Relaxed structures: I4/mmm HfH2(101) on Fm-3m TiN(100)

8 cells of HfH2(101) on 9 of TiN(100), with [1-1-1] along [01-3]; the film is strained by +3.5% and +2.2% in the plane and −2.5% along its normal. The learned potential PET-MAD placed the film on the substrate, for up to three pairs of terminations. DFT then relaxed up to 6 Å on each side of the interface, with the rest of the substrate held and the rest of the film rigid, and the same atoms of each slab alone.

The interface (64 H, 32 Hf, 54 N and 54 Ti atoms), relaxed in r2SCAN+rVV10:
204
Lattice="2.9929 5.9858 0 -11.9716 2.9929 0 0 0 35.84" pbc="T T F"
N -11.97 2.992 7.091
N -8.977 2.993 7.091
N -5.984 2.993 7.091
N -2.991 2.993 7.091
N 0.001 2.993 7.091
N -8.977 5.985 7.091
N -5.984 5.985 7.091
N -2.991 5.985 7.091
N 0.001 5.985 7.091
Ti -4.489 1.494 7.274
Ti -1.496 1.494 7.274
Ti -10.475 4.487 7.274
Ti -7.482 4.487 7.274
Ti -4.489 4.487 7.274
Ti -1.496 4.487 7.274
Ti 1.496 4.487 7.274
Ti -7.482 7.48 7.274
Ti -4.489 7.48 7.274
N -4.49 1.495 9.255
N -1.497 1.495 9.255
Ti -8.981 2.991 9.275
Ti -5.988 2.991 9.275
Ti -2.995 2.991 9.275
Ti -0.002 2.991 9.275
N -10.475 4.488 9.255
N -7.482 4.488 9.255
N -4.49 4.488 9.255
N -1.497 4.488 9.255
N 1.496 4.488 9.255
Ti -8.981 5.984 9.275
Ti -5.988 5.984 9.275
Ti -2.995 5.984 9.275
Ti -0.002 5.984 9.275
Ti 2.991 5.984 9.275
N -7.482 7.481 9.255
N -4.49 7.481 9.255
Ti -4.492 1.496 11.355
Ti -1.499 1.496 11.355
N -8.979 2.992 11.384
N -5.986 2.992 11.384
N -2.993 2.992 11.384
N 0 2.992 11.384
Ti -10.478 4.489 11.355
Ti -7.485 4.489 11.355
Ti -4.492 4.489 11.355
Ti -1.499 4.489 11.355
Ti 1.494 4.489 11.355
N -8.979 5.984 11.384
N -5.986 5.984 11.384
N -2.993 5.984 11.384
N 0 5.984 11.384
N 2.992 5.984 11.384
Ti -7.485 7.482 11.355
Ti -4.492 7.482 11.355
N -1.497 4.488 13.447
Ti -0.001 0.002 13.5
N -4.493 1.498 13.473
N -1.494 1.497 13.473
Ti -8.987 2.995 13.499
Ti -5.999 2.991 13.502
Ti -2.998 2.985 13.497
Ti 0.007 2.985 13.494
N -10.472 4.488 13.478
N -7.483 4.487 13.478
N -4.49 4.489 13.461
N 1.498 4.489 13.457
Ti -8.973 5.986 13.5
Ti -5.985 5.991 13.504
Ti -2.991 5.997 13.494
Ti 0.004 5.993 13.493
N -7.485 7.485 13.468
N -4.497 7.485 13.474
Ti -4.498 1.489 15.613
Ti -1.493 1.49 15.613
N -11.967 2.998 15.604
N -8.972 2.994 15.609
N -5.976 2.99 15.591
N -2.986 2.992 15.579
N 0.001 2.991 15.578
Ti -10.453 4.484 15.627
Ti -7.454 4.483 15.62
Ti -4.473 4.484 15.579
Ti -1.493 4.491 15.565
Ti 1.481 4.496 15.57
N -8.985 5.981 15.588
N -5.99 5.982 15.589
N -2.997 5.983 15.574
N -0.003 5.986 15.581
Ti -7.514 7.482 15.589
Ti -4.515 7.479 15.608
Ti -5.977 2.975 17.629
Ti -2.956 2.991 17.608
Ti 0.041 2.996 17.605
N -1.49 4.49 17.627
Ti -8.939 5.977 17.617
Ti -6.001 6.002 17.606
Ti -3.03 5.984 17.602
Ti -0.029 5.982 17.616
Ti -9.001 2.978 17.667
N -4.423 4.476 17.715
N 1.444 4.492 17.68
Ti 2.964 5.987 17.651
N -7.55 7.48 17.74
N -4.51 1.483 17.811
N -1.474 1.505 17.809
N -10.42 4.503 17.793
N -7.4 4.485 17.765
N -4.544 7.468 17.791
H -9.585 2.614 19.615
H -6.294 2.64 19.579
H -3.054 2.678 19.574
H 0.205 2.707 19.57
H -8.481 5.652 19.578
H -5.05 5.529 19.707
H 1.975 5.552 19.715
H -1.521 5.47 19.785
Hf -4.632 1.425 20.033
Hf -1.372 1.507 20.053
Hf -10.098 4.526 20.051
Hf -6.797 4.555 20.083
Hf -4.902 7.469 20.069
Hf -8.212 7.561 20.149
Hf -3.32 4.58 20.253
Hf 0.304 4.601 20.293
H -11.628 3.508 20.842
H -8.323 3.496 20.804
H -4.953 3.507 20.792
H -1.509 3.543 20.811
H -10.032 6.511 20.808
H -6.655 6.488 20.816
H -3.313 6.503 20.866
H 0.025 6.519 20.879
H -4.806 1.467 22.173
H -1.449 1.485 22.184
H -10.065 4.466 22.168
H -6.704 4.461 22.158
H -3.324 4.468 22.236
H -5.168 7.448 22.168
H -8.536 7.457 22.184
H 0.037 4.479 22.255
Hf -11.708 3.447 22.839
Hf -8.35 3.438 22.813
Hf -4.991 3.433 22.826
Hf -10.199 6.438 22.847
Hf -6.839 6.446 22.833
Hf -1.61 3.439 22.857
Hf -3.465 6.448 22.86
Hf -0.095 6.455 22.874
H -6.68 2.416 23.434
H -3.314 2.422 23.443
H 0.067 2.41 23.446
H -8.537 5.394 23.436
H -5.179 5.395 23.443
H -7.047 8.393 23.443
H -1.804 5.402 23.459
H 1.564 5.396 23.463
H -0.004 0.294 24.846
H -8.609 3.287 24.846
H -5.242 3.287 24.846
H -1.875 3.287 24.846
H 1.492 3.287 24.846
H -7.112 6.28 24.846
H -3.745 6.28 24.846
H -0.378 6.28 24.846
Hf -6.924 2.259 25.456
Hf -3.557 2.259 25.456
Hf -0.19 2.259 25.456
Hf -8.794 5.252 25.456
Hf -5.427 5.252 25.456
Hf -2.06 5.252 25.456
Hf 1.307 5.252 25.456
Hf -7.298 8.245 25.456
H -1.875 1.223 26.129
H -10.479 4.216 26.129
H -7.112 4.216 26.129
H -3.745 4.216 26.129
H -0.378 4.216 26.129
H -8.983 7.209 26.129
H -5.616 7.209 26.129
H -2.249 7.209 26.129
H -7.165 2.096 27.51
H -3.798 2.096 27.51
H -0.431 2.096 27.51
H -9.035 5.088 27.51
H -5.668 5.088 27.51
H -2.301 5.088 27.51
H 1.066 5.088 27.51
H -7.539 8.081 27.51
Hf -2.127 1.055 28.103
Hf -10.732 4.048 28.103
Hf -7.365 4.048 28.103
Hf -3.998 4.048 28.103
Hf -0.631 4.048 28.103
Hf -9.236 7.04 28.103
Hf -5.869 7.04 28.103
Hf -2.501 7.04 28.103
H -9.005 3.046 28.857
H -5.638 3.046 28.857
H -2.271 3.046 28.857
H 1.096 3.046 28.857
H -7.509 6.039 28.857
H -4.142 6.039 28.857
H -0.775 6.039 28.857
H 2.592 6.039 28.857

The strained slab of I4/mmm HfH2(101) alone (64 H and 32 Hf atoms), relaxed in r2SCAN+rVV10:
96
Lattice="2.9929 5.9858 0 -11.9716 2.9929 0 0 0 22.4" pbc="T T F"
H -9.429 2.761 6.478
H -6.061 2.761 6.478
H -2.694 2.761 6.478
H 0.673 2.761 6.478
H -7.932 5.754 6.477
H -4.565 5.754 6.477
H -1.198 5.754 6.478
H 2.169 5.754 6.478
Hf -4.325 1.76 7.292
Hf -0.957 1.76 7.293
Hf -9.562 4.753 7.292
Hf -6.195 4.753 7.292
Hf -2.828 4.753 7.292
Hf 0.539 4.753 7.292
Hf -8.066 7.745 7.292
Hf -4.699 7.746 7.292
H -2.662 0.715 7.831
H -11.267 3.708 7.831
H -7.9 3.708 7.831
H -4.533 3.708 7.831
H -1.166 3.708 7.831
H -9.771 6.701 7.831
H -6.404 6.701 7.831
H -3.037 6.701 7.831
H -4.614 1.588 9.235
H -1.247 1.588 9.235
H -9.852 4.581 9.235
H -6.485 4.581 9.235
H -3.118 4.581 9.235
H 0.249 4.581 9.235
H -8.355 7.574 9.235
H -4.988 7.574 9.235
Hf -11.567 3.529 9.892
Hf -8.2 3.53 9.893
Hf -4.833 3.529 9.892
Hf -1.466 3.529 9.892
Hf -10.071 6.522 9.892
Hf -6.704 6.522 9.892
Hf -3.337 6.522 9.892
Hf 0.03 6.522 9.892
H -9.886 2.498 10.505
H -6.518 2.498 10.505
H -3.151 2.498 10.505
H 0.215 2.498 10.505
H -8.389 5.491 10.505
H -5.022 5.491 10.505
H -1.655 5.491 10.505
H 1.712 5.491 10.505
H 0.125 0.37 11.889
H -8.48 3.362 11.889
H -5.113 3.362 11.889
H -1.746 3.362 11.889
H 1.621 3.362 11.889
H -6.983 6.355 11.889
H -3.616 6.355 11.889
H -0.249 6.355 11.889
Hf -6.795 2.335 12.499
Hf -3.428 2.335 12.499
Hf -0.061 2.335 12.499
Hf -8.666 5.328 12.499
Hf -5.299 5.328 12.499
Hf -1.932 5.328 12.499
Hf 1.436 5.328 12.499
Hf -7.169 8.321 12.499
H -5.113 1.298 13.171
H -1.746 1.298 13.171
H -10.35 4.291 13.171
H -6.984 4.291 13.171
H -3.616 4.291 13.171
H -0.249 4.291 13.171
H -8.854 7.284 13.171
H -5.487 7.284 13.171
H -7.036 2.171 14.553
H -3.669 2.171 14.553
H -0.302 2.171 14.553
H -8.906 5.164 14.553
H -5.54 5.164 14.553
H -2.172 5.164 14.553
H 1.194 5.164 14.553
H -7.41 8.157 14.553
Hf -1.998 1.13 15.146
Hf -10.603 4.123 15.146
Hf -7.236 4.123 15.146
Hf -3.869 4.123 15.146
Hf -0.502 4.123 15.146
Hf -9.107 7.116 15.146
Hf -5.74 7.116 15.146
Hf -2.373 7.116 15.146
H -0.272 0.128 15.9
H -8.877 3.121 15.9
H -5.51 3.121 15.9
H -2.143 3.121 15.9
H 1.224 3.121 15.9
H -7.38 6.114 15.9
H -4.013 6.114 15.9
H -0.646 6.114 15.9
